Relaxed structures from a DFT study of CH3CH(CH2)OH adsorbed on Ir(111)

They can include metastable forms and reference structures, such as a clean host or a free molecule. Learned potentials proposed many of the starting structures, and made any amorphous part.

A slab (C3H7Ir96O), relaxed in rev-vdW-DF2 with the first 64 atoms held:
107
Lattice="10.9144 0 0 -5.4572 9.4522 0 0 0 30" pbc="T T F"
Ir 1.364 0.788 6
Ir 4.093 0.788 6
Ir 6.822 0.788 6
Ir 9.55 0.788 6
Ir 0 3.151 6
Ir 2.729 3.151 6
Ir 5.457 3.151 6
Ir 8.186 3.151 6
Ir -1.364 5.514 6
Ir 1.364 5.514 6
Ir 4.093 5.514 6
Ir 6.822 5.514 6
Ir -2.729 7.877 6
Ir 0 7.877 6
Ir 2.729 7.877 6
Ir 5.457 7.877 6
Ir 0 0 8.228
Ir 2.729 0 8.228
Ir 5.457 0 8.228
Ir 8.186 0 8.228
Ir -1.364 2.363 8.228
Ir 1.364 2.363 8.228
Ir 4.093 2.363 8.228
Ir 6.822 2.363 8.228
Ir -2.729 4.726 8.228
Ir 0 4.726 8.228
Ir 2.729 4.726 8.228
Ir 5.457 4.726 8.228
Ir -4.093 7.089 8.228
Ir -1.364 7.089 8.228
Ir 1.364 7.089 8.228
Ir 4.093 7.089 8.228
Ir 0 1.575 10.456
Ir 2.729 1.575 10.456
Ir 5.457 1.575 10.456
Ir 8.186 1.575 10.456
Ir -1.364 3.938 10.456
Ir 1.364 3.938 10.456
Ir 4.093 3.938 10.456
Ir 6.822 3.938 10.456
Ir -2.729 6.301 10.456
Ir 0 6.301 10.456
Ir 2.729 6.301 10.456
Ir 5.457 6.301 10.456
Ir -4.093 8.665 10.456
Ir -1.364 8.665 10.456
Ir 1.364 8.665 10.456
Ir 4.093 8.665 10.456
Ir 1.364 0.788 12.684
Ir 4.093 0.788 12.684
Ir 6.822 0.788 12.684
Ir 9.55 0.788 12.684
Ir 0 3.151 12.684
Ir 2.729 3.151 12.684
Ir 5.457 3.151 12.684
Ir 8.186 3.151 12.684
Ir -1.364 5.514 12.684
Ir 1.364 5.514 12.684
Ir 4.093 5.514 12.684
Ir 6.822 5.514 12.684
Ir -2.729 7.877 12.684
Ir 0 7.877 12.684
Ir 2.729 7.877 12.684
Ir 5.457 7.877 12.684
Ir 0.009 0.014 14.92
Ir 2.728 0.008 14.915
Ir 8.196 -0.001 14.898
Ir -1.348 2.355 14.917
Ir 1.362 2.352 14.929
Ir 4.082 2.352 14.929
Ir 6.829 2.361 14.901
Ir -2.723 4.719 14.901
Ir 0.004 4.719 14.894
Ir 2.731 4.717 14.899
Ir 5.461 4.72 14.894
Ir -4.088 7.091 14.894
Ir -1.361 7.086 14.894
Ir 1.371 7.088 14.897
Ir 4.101 7.091 14.9
Ir 0.002 9.45 14.901
Ir 2.756 1.573 17.126
Ir 5.49 1.567 17.081
Ir 8.19 1.564 17.078
Ir -1.357 3.947 17.078
Ir 4.113 3.948 17.077
Ir 6.832 3.932 17.081
Ir 1.372 3.968 17.072
Ir -2.715 6.291 17.082
Ir 0.011 6.299 17.079
Ir 2.743 6.297 17.085
Ir 5.471 6.293 17.081
Ir -4.079 8.623 17.072
Ir -1.343 8.641 17.082
Ir 4.095 8.647 17.076
Ir 1.376 8.657 17.083
Ir 0.001 1.566 17.205
C 0.133 1.548 19.324
O 2.617 1.513 19.323
H 2.607 0.549 19.512
H 1.512 3.187 19.632
H -0.007 0.509 19.67
H -0.717 2.137 19.703
C 1.405 2.123 19.913
C 1.503 1.96 21.421
H 1.444 0.897 21.706
H 2.444 2.382 21.8
H 0.665 2.483 21.903

A slab (C3H7Ir96O), relaxed in rev-vdW-DF2 with the first 64 atoms held:
107
Lattice="10.9144 0 0 -5.4572 9.4522 0 0 0 30" pbc="T T F"
Ir 1.364 0.788 6
Ir 4.093 0.788 6
Ir 6.822 0.788 6
Ir 9.55 0.788 6
Ir 0 3.151 6
Ir 2.729 3.151 6
Ir 5.457 3.151 6
Ir 8.186 3.151 6
Ir -1.364 5.514 6
Ir 1.364 5.514 6
Ir 4.093 5.514 6
Ir 6.822 5.514 6
Ir -2.729 7.877 6
Ir 0 7.877 6
Ir 2.729 7.877 6
Ir 5.457 7.877 6
Ir 0 0 8.228
Ir 2.729 0 8.228
Ir 5.457 0 8.228
Ir 8.186 0 8.228
Ir -1.364 2.363 8.228
Ir 1.364 2.363 8.228
Ir 4.093 2.363 8.228
Ir 6.822 2.363 8.228
Ir -2.729 4.726 8.228
Ir 0 4.726 8.228
Ir 2.729 4.726 8.228
Ir 5.457 4.726 8.228
Ir -4.093 7.089 8.228
Ir -1.364 7.089 8.228
Ir 1.364 7.089 8.228
Ir 4.093 7.089 8.228
Ir 0 1.575 10.456
Ir 2.729 1.575 10.456
Ir 5.457 1.575 10.456
Ir 8.186 1.575 10.456
Ir -1.364 3.938 10.456
Ir 1.364 3.938 10.456
Ir 4.093 3.938 10.456
Ir 6.822 3.938 10.456
Ir -2.729 6.301 10.456
Ir 0 6.301 10.456
Ir 2.729 6.301 10.456
Ir 5.457 6.301 10.456
Ir -4.093 8.665 10.456
Ir -1.364 8.665 10.456
Ir 1.364 8.665 10.456
Ir 4.093 8.665 10.456
Ir 1.364 0.788 12.684
Ir 4.093 0.788 12.684
Ir 6.822 0.788 12.684
Ir 9.55 0.788 12.684
Ir 0 3.151 12.684
Ir 2.729 3.151 12.684
Ir 5.457 3.151 12.684
Ir 8.186 3.151 12.684
Ir -1.364 5.514 12.684
Ir 1.364 5.514 12.684
Ir 4.093 5.514 12.684
Ir 6.822 5.514 12.684
Ir -2.729 7.877 12.684
Ir 0 7.877 12.684
Ir 2.729 7.877 12.684
Ir 5.457 7.877 12.684
Ir 0.011 0 14.897
Ir 2.738 0.008 14.928
Ir 8.191 -0.001 14.892
Ir 4.084 2.348 14.921
Ir -1.353 2.361 14.901
Ir 1.381 2.353 14.917
Ir 6.823 2.358 14.893
Ir -2.72 4.727 14.893
Ir 0.006 4.722 14.901
Ir 2.735 4.718 14.897
Ir 5.461 4.718 14.897
Ir -4.084 7.093 14.901
Ir -1.359 7.107 14.93
Ir 1.368 7.089 14.9
Ir 4.098 7.085 14.897
Ir -0.005 9.45 14.913
Ir -0.003 1.569 17.079
Ir 5.504 1.585 17.069
Ir 8.204 1.57 17.082
Ir -1.353 3.933 17.081
Ir 1.378 3.941 17.078
Ir 4.111 3.949 17.073
Ir 6.837 3.932 17.08
Ir -2.723 6.275 17.076
Ir 0.024 6.28 17.081
Ir 2.742 6.296 17.083
Ir 5.467 6.29 17.082
Ir -4.112 8.646 17.075
Ir -1.351 8.641 17.13
Ir 1.396 8.657 17.081
Ir 4.098 8.656 17.078
Ir 2.739 1.578 17.215
C 2.918 1.563 19.339
H -4.044 8.62 19.323
O -1.267 8.853 19.348
H -0.396 9.302 19.41
H 3.727 2.271 19.577
H 1.985 1.989 19.741
C 3.178 0.235 20.041
C -3.493 8.819 20.27
H -3.216 7.848 20.702
H -4.197 9.334 20.94
H 3.644 0.444 21.023
